Relaxed structures from a DFT study of Ni(acac) adsorbed on Ni/Si-terminated NiSi(010) (axes b < a < c)

They can include metastable forms and reference structures, such as a clean host or a free molecule. Learned potentials proposed many of the starting structures, and made any amorphous part.

A slab (C5H7Ni41O2Si40), relaxed in rev-vdW-DF2 with the first 32 atoms held:
95
Lattice="11.2008 0 0 -5.6004 10.3126 0 0 0 25" pbc="T T F"
Ni 1.742 0.04 6
Ni 7.342 0.04 6
Si -0.473 0.931 6
Si 5.128 0.931 6
Ni 1.058 2.618 6
Ni 6.659 2.618 6
Si 3.273 3.509 6
Si 8.873 3.509 6
Ni 1.742 5.196 6
Ni 7.343 5.196 6
Si -0.473 6.087 6
Si 5.128 6.087 6
Ni 1.058 7.774 6
Ni 6.659 7.774 6
Si -2.328 8.666 6
Si 3.273 8.666 6
Si 2.328 1.647 7.682
Si 7.928 1.647 7.682
Ni -1.058 2.538 7.682
Ni 4.542 2.538 7.682
Si 0.473 4.225 7.682
Si 6.073 4.225 7.682
Ni -1.742 5.117 7.682
Ni 3.858 5.117 7.682
Si -3.273 6.803 7.682
Si 2.328 6.803 7.682
Ni -1.058 7.695 7.682
Ni 4.542 7.695 7.682
Si 0.473 9.382 7.682
Si 6.073 9.382 7.682
Ni -1.742 10.273 7.682
Ni 3.858 10.273 7.682
Si -0.462 0.952 9.34
Si 3.246 3.503 9.328
Ni 7.368 5.209 9.347
Si 5.175 6.086 9.31
Si 3.24 8.686 9.317
Ni 1.758 0.043 9.367
Ni 7.324 0.059 9.374
Si 5.114 0.915 9.38
Ni 1.054 2.632 9.354
Ni 6.649 2.624 9.35
Si 8.873 3.527 9.354
Ni 1.725 5.203 9.38
Si -0.497 6.108 9.379
Ni 1.033 7.784 9.364
Ni 6.682 7.791 9.364
Si -2.301 8.668 9.391
Ni 3.891 5.097 10.942
Ni 4.547 7.694 10.911
Si 2.338 1.649 11.039
Si 7.918 1.657 11.043
Ni 4.523 2.542 11.008
Ni -1.085 2.559 11.02
Si 6.053 4.235 10.999
Si 2.413 6.826 10.963
Si 0.445 9.35 11.043
Si 6.017 9.419 11.003
Ni 3.849 10.301 10.977
Si 0.459 4.216 11.057
Ni -1.706 5.136 11.104
Si -3.301 6.766 11.072
Ni -1.112 7.662 11.15
Ni -1.738 10.271 11.114
Ni 1.84 5.252 12.475
Ni 1.217 7.798 12.548
Ni 6.496 7.798 12.532
Ni 7.357 0.037 12.552
Ni 1.626 0.127 12.575
Ni 1.059 2.651 12.576
Ni 6.658 2.699 12.573
Si 8.76 3.505 12.644
Ni 7.257 5.221 12.589
Si -0.5 0.95 12.696
Si 5.182 1.089 12.749
Si 3.214 3.476 12.693
Si 5.095 6.018 12.676
Si -0.282 6.086 12.735
Si -2.652 8.649 12.651
Si 3.348 8.654 12.663
Ni -0.62 9.281 13.241
O -0.895 5.734 14.3
O -0.459 8.406 14.927
H 0.34 3.537 15.194
C -0.23 5.569 15.452
H 2.184 9.09 15.611
C 0.388 7.974 15.756
C -0.213 4.157 15.926
H -1.241 3.761 15.951
C 0.406 6.585 16.122
C 1.383 8.922 16.356
H 0.91 9.896 16.544
H 0.252 4.052 16.913
H 0.983 6.306 17.004
H 1.842 8.531 17.272

A slab (C5H7Ni41O2Si40), relaxed in rev-vdW-DF2 with the first 32 atoms held:
95
Lattice="11.2008 0 0 -5.6004 10.3126 0 0 0 25" pbc="T T F"
Ni 1.742 0.04 6
Ni 7.342 0.04 6
Si -0.473 0.931 6
Si 5.128 0.931 6
Ni 1.058 2.618 6
Ni 6.659 2.618 6
Si 3.273 3.509 6
Si 8.873 3.509 6
Ni 1.742 5.196 6
Ni 7.343 5.196 6
Si -0.473 6.087 6
Si 5.128 6.087 6
Ni 1.058 7.774 6
Ni 6.659 7.774 6
Si -2.328 8.666 6
Si 3.273 8.666 6
Si 2.328 1.647 7.682
Si 7.928 1.647 7.682
Ni -1.058 2.538 7.682
Ni 4.542 2.538 7.682
Si 0.473 4.225 7.682
Si 6.073 4.225 7.682
Ni -1.742 5.117 7.682
Ni 3.858 5.117 7.682
Si -3.273 6.803 7.682
Si 2.328 6.803 7.682
Ni -1.058 7.695 7.682
Ni 4.542 7.695 7.682
Si 0.473 9.382 7.682
Si 6.073 9.382 7.682
Ni -1.742 10.273 7.682
Ni 3.858 10.273 7.682
Ni 1.769 0.044 9.348
Si -0.409 0.926 9.29
Ni 6.618 2.622 9.346
Si 8.807 3.554 9.291
Ni 1.056 7.78 9.346
Si 3.238 8.637 9.316
Ni 7.316 0.04 9.375
Si 5.104 0.916 9.392
Ni 1.09 2.634 9.359
Si 3.294 3.495 9.378
Ni 1.771 5.198 9.35
Ni 7.328 5.229 9.367
Si -0.484 6.142 9.36
Si 5.126 6.069 9.367
Ni 6.675 7.8 9.401
Si -2.306 8.681 9.385
Ni -1.088 2.57 10.809
Ni 3.842 10.27 10.868
Si 7.975 1.668 10.97
Si 6.061 4.179 11.046
Si 0.433 4.277 10.958
Ni -1.711 5.169 11.033
Si 2.402 6.769 11.011
Ni 4.552 7.688 10.951
Si 2.279 1.575 11.085
Ni 4.514 2.492 11.103
Ni 3.897 5.048 11.107
Si -3.276 6.811 11.065
Ni -1.118 7.707 11.124
Si 0.546 9.282 11.059
Si 6.026 9.489 11.052
Ni -1.729 10.283 11.115
Ni 0.841 2.68 12.443
Ni 7.475 0.059 12.541
Ni 1.758 5.162 12.541
Ni 7.391 5.194 12.544
Ni 6.547 7.842 12.491
Si 10.486 0.998 12.64
Ni 6.869 2.706 12.555
Si 9.017 3.48 12.662
Si 5.245 6.029 12.667
Si -0.307 6.093 12.685
Ni 1.31 7.716 12.678
Si 3.382 8.645 12.68
Ni 1.475 0.206 12.826
Si 5.34 1.093 12.801
Si 3.063 3.3 12.759
Si -2.635 8.773 12.761
Ni -0.446 9.22 13.078
O 4.757 1.56 14.309
C 3.493 2.199 14.402
O -2.139 9.204 14.428
C 2.387 1.173 14.577
C -3.205 10.088 14.73
H 1.507 1.621 15.052
H -4.49 8.428 15.246
H 4.335 3.861 15.504
C 3.525 3.126 15.622
C -4.202 9.415 15.638
H 2.575 3.67 15.732
H -5.107 10.023 15.773
H 3.713 2.54 16.536
H -3.724 9.262 16.622

A slab (C5H7Ni41O2Si40), relaxed in rev-vdW-DF2 with the first 32 atoms held:
95
Lattice="11.2008 0 0 -5.6004 10.3126 0 0 0 25" pbc="T T F"
Ni 1.742 0.04 6
Ni 7.342 0.04 6
Si -0.473 0.931 6
Si 5.128 0.931 6
Ni 1.058 2.618 6
Ni 6.659 2.618 6
Si 3.273 3.509 6
Si 8.873 3.509 6
Ni 1.742 5.196 6
Ni 7.343 5.196 6
Si -0.473 6.087 6
Si 5.128 6.087 6
Ni 1.058 7.774 6
Ni 6.659 7.774 6
Si -2.328 8.666 6
Si 3.273 8.666 6
Si 2.328 1.647 7.682
Si 7.928 1.647 7.682
Ni -1.058 2.538 7.682
Ni 4.542 2.538 7.682
Si 0.473 4.225 7.682
Si 6.073 4.225 7.682
Ni -1.742 5.117 7.682
Ni 3.858 5.117 7.682
Si -3.273 6.803 7.682
Si 2.328 6.803 7.682
Ni -1.058 7.695 7.682
Ni 4.542 7.695 7.682
Si 0.473 9.382 7.682
Si 6.073 9.382 7.682
Ni -1.742 10.273 7.682
Ni 3.858 10.273 7.682
Ni 1.747 0.052 9.327
Si -0.478 0.95 9.35
Si 5.14 0.971 9.342
Si 3.244 3.493 9.338
Si -0.462 6.073 9.336
Si 5.182 6.08 9.316
Ni 1.048 7.787 9.326
Si 3.239 8.702 9.309
Ni 7.332 0.068 9.382
Ni 1.054 2.623 9.376
Ni 6.677 2.65 9.391
Si 8.888 3.522 9.365
Ni 1.728 5.191 9.366
Ni 7.37 5.209 9.355
Ni 6.679 7.782 9.401
Si -2.339 8.641 9.363
Ni 3.864 5.122 10.931
Ni 4.508 7.715 10.889
Ni -1.761 10.291 10.897
Ni 4.521 2.589 11.022
Si 2.36 6.823 10.964
Ni -1.059 7.596 10.968
Si 0.365 9.356 10.997
Si 6.064 9.438 10.979
Si 2.334 1.624 11.084
Si 7.938 1.618 11.059
Ni -1.062 2.533 11.068
Si 0.469 4.216 11.074
Si 6.082 4.314 11.085
Ni -1.708 5.098 11.071
Si -3.202 6.777 11.094
Ni 3.899 10.292 11.071
Ni 6.513 7.753 12.362
Ni 7.269 0.031 12.523
Ni 6.593 2.64 12.532
Si 8.656 3.511 12.549
Ni 1.756 5.291 12.532
Ni 1.086 7.816 12.498
Ni 1.103 2.682 12.617
Si 3.216 8.625 12.609
Ni -3.738 10.197 12.639
Si -0.243 0.878 12.669
Si 5.073 0.989 12.685
Si 3.225 3.559 12.678
Si -0.422 6.12 12.738
Si 5.017 6.095 12.666
Ni 7.269 5.316 12.794
Ni -1.026 9.207 12.987
Si -3.288 8.389 13.928
O -1.71 7.872 14.32
C -1.375 6.448 14.468
C -2.638 5.692 14.794
H -2.478 4.65 15.08
O -4.024 7.605 15.288
C 7.434 6.276 15.352
H 0.52 6.958 15.389
C -0.366 6.342 15.608
H -0.035 5.298 15.722
H 5.397 5.735 15.731
H 6.581 4.429 16.06
C 6.404 5.51 16.114
H -0.818 6.681 16.554
H 6.432 5.832 17.168

A slab (C5H7Ni41O2Si40), relaxed in rev-vdW-DF2 with the first 32 atoms held:
95
Lattice="11.2008 0 0 -5.6004 10.3126 0 0 0 25" pbc="T T F"
Ni 1.742 0.04 6
Ni 7.342 0.04 6
Si -0.473 0.931 6
Si 5.128 0.931 6
Ni 1.058 2.618 6
Ni 6.659 2.618 6
Si 3.273 3.509 6
Si 8.873 3.509 6
Ni 1.742 5.196 6
Ni 7.343 5.196 6
Si -0.473 6.087 6
Si 5.128 6.087 6
Ni 1.058 7.774 6
Ni 6.659 7.774 6
Si -2.328 8.666 6
Si 3.273 8.666 6
Si 2.328 1.647 7.682
Si 7.928 1.647 7.682
Ni -1.058 2.538 7.682
Ni 4.542 2.538 7.682
Si 0.473 4.225 7.682
Si 6.073 4.225 7.682
Ni -1.742 5.117 7.682
Ni 3.858 5.117 7.682
Si -3.273 6.803 7.682
Si 2.328 6.803 7.682
Ni -1.058 7.695 7.682
Ni 4.542 7.695 7.682
Si 0.473 9.382 7.682
Si 6.073 9.382 7.682
Ni -1.742 10.273 7.682
Ni 3.858 10.273 7.682
Si 5.164 0.953 9.316
Si 3.265 3.529 9.341
Ni 7.356 5.199 9.347
Si -0.444 6.085 9.328
Ni 6.635 7.791 9.345
Si -2.37 8.663 9.314
Ni 7.37 0.046 9.364
Ni 1.72 0.053 9.368
Si -0.497 0.936 9.39
Ni 1.044 2.625 9.366
Ni 6.681 2.642 9.372
Si 8.89 3.493 9.381
Ni 1.749 5.207 9.355
Si 5.13 6.107 9.354
Ni 1.078 7.785 9.382
Si 3.299 8.682 9.38
Ni -1.092 7.672 10.949
Ni -1.746 10.278 10.914
Si 7.954 1.617 11.043
Si 2.384 1.688 11.005
Ni 4.553 2.567 10.977
Si 0.461 4.226 11.037
Si 6.083 4.241 11.039
Ni -1.722 5.124 11.004
Ni 3.886 5.138 11.02
Si -3.256 6.813 10.998
Si 0.386 9.405 10.965
Ni -1.061 2.534 11.113
Si 2.343 6.794 11.06
Ni 4.506 7.709 11.107
Si 6.098 9.338 11.07
Ni 3.91 10.24 11.146
Ni 1.897 0.061 12.525
Ni 7.186 0.064 12.548
Ni 0.958 7.83 12.474
Si -0.152 0.918 12.639
Ni 6.646 2.625 12.552
Ni 1.173 2.708 12.578
Ni 1.741 5.226 12.578
Ni 7.34 5.278 12.573
Ni 6.741 7.796 12.591
Si 5.06 0.928 12.658
Si 3.302 3.525 12.702
Si -0.414 6.053 12.686
Si 5.234 6.079 12.657
Si -2.302 8.596 12.678
Si 3.079 8.661 12.739
Si 8.823 3.675 12.758
Ni 9.02 1.554 13.239
O 3.686 8.301 14.306
O 8.876 0.663 14.917
H 2.421 6.123 15.207
C 3.016 8.149 15.458
H 6.261 1.413 15.593
C 8.024 0.247 15.751
C 2.982 6.739 15.937
H 4.005 6.331 15.962
C 2.389 9.174 16.123
C 7.045 1.214 16.348
H 7.541 2.172 16.555
H 2.516 6.643 16.924
H 1.808 8.904 17.005
H 6.563 0.825 17.252

A slab (C5H7Ni41O2Si40), relaxed in rev-vdW-DF2 with the first 32 atoms held:
95
Lattice="11.2008 0 0 -5.6004 10.3126 0 0 0 25" pbc="T T F"
Ni 1.742 0.04 6
Ni 7.342 0.04 6
Si -0.473 0.931 6
Si 5.128 0.931 6
Ni 1.058 2.618 6
Ni 6.659 2.618 6
Si 3.273 3.509 6
Si 8.873 3.509 6
Ni 1.742 5.196 6
Ni 7.343 5.196 6
Si -0.473 6.087 6
Si 5.128 6.087 6
Ni 1.058 7.774 6
Ni 6.659 7.774 6
Si -2.328 8.666 6
Si 3.273 8.666 6
Si 2.328 1.647 7.682
Si 7.928 1.647 7.682
Ni -1.058 2.538 7.682
Ni 4.542 2.538 7.682
Si 0.473 4.225 7.682
Si 6.073 4.225 7.682
Ni -1.742 5.117 7.682
Ni 3.858 5.117 7.682
Si -3.273 6.803 7.682
Si 2.328 6.803 7.682
Ni -1.058 7.695 7.682
Ni 4.542 7.695 7.682
Si 0.473 9.382 7.682
Si 6.073 9.382 7.682
Ni -1.742 10.273 7.682
Ni 3.858 10.273 7.682
Ni 7.326 0.043 9.349
Si -0.388 0.969 9.282
Ni 6.637 2.635 9.331
Si 8.861 3.532 9.334
Ni 1.765 5.207 9.348
Si -0.453 6.101 9.34
Ni 6.643 7.763 9.342
Si 3.235 8.636 9.327
Si -2.331 8.664 9.345
Ni 1.763 0.04 9.366
Si 5.118 0.937 9.361
Ni 1.096 2.663 9.392
Si 3.302 3.547 9.377
Ni 7.334 5.208 9.372
Si 5.106 6.049 9.393
Ni 1.062 7.778 9.405
Ni 9.47 0.007 10.808
Ni 4.501 7.671 10.938
Si 7.968 1.699 10.961
Ni -1.061 2.555 10.96
Si 6.085 4.202 11.038
Ni -1.697 5.144 10.988
Si -3.293 6.814 11.027
Si 6.033 9.323 11.015
Si 0.463 9.374 11.05
Si 2.349 1.616 11.051
Ni 4.529 2.539 11.051
Si 0.489 4.288 11.07
Si 2.329 6.691 11.082
Ni -1.098 7.717 11.051
Ni -1.731 10.25 11.064
Ni 3.923 5.068 11.222
Ni 1.667 0.042 12.544
Ni 7.404 0.125 12.495
Ni 0.974 2.604 12.483
Ni 7.462 5.191 12.509
Ni 1.143 7.843 12.55
Si 10.708 0.849 12.639
Si 5.282 0.931 12.604
Ni 6.747 2.656 12.563
Ni 6.495 7.656 12.601
Si 3.105 3.41 12.705
Si 8.896 3.455 12.666
Si -0.425 6.151 12.656
Si -2.557 8.578 12.686
Si 3.541 9.052 12.712
Ni 1.653 5.219 12.854
Si 5.357 5.576 13.148
Ni 3.56 6.92 13.095
O 4.928 4.563 14.433
C 3.724 3.801 14.502
C 2.436 4.583 14.797
O 3.251 6.824 14.983
H 4.814 2.08 15.219
H 1.66 3.929 15.209
C 2.344 5.936 15.218
H 3.056 2.011 15.533
C 3.932 2.675 15.5
H 0.804 7.35 15.726
H 0.375 5.647 16.106
C 1.189 6.382 16.078
H 4.102 3.094 16.505
H 1.572 6.533 17.101
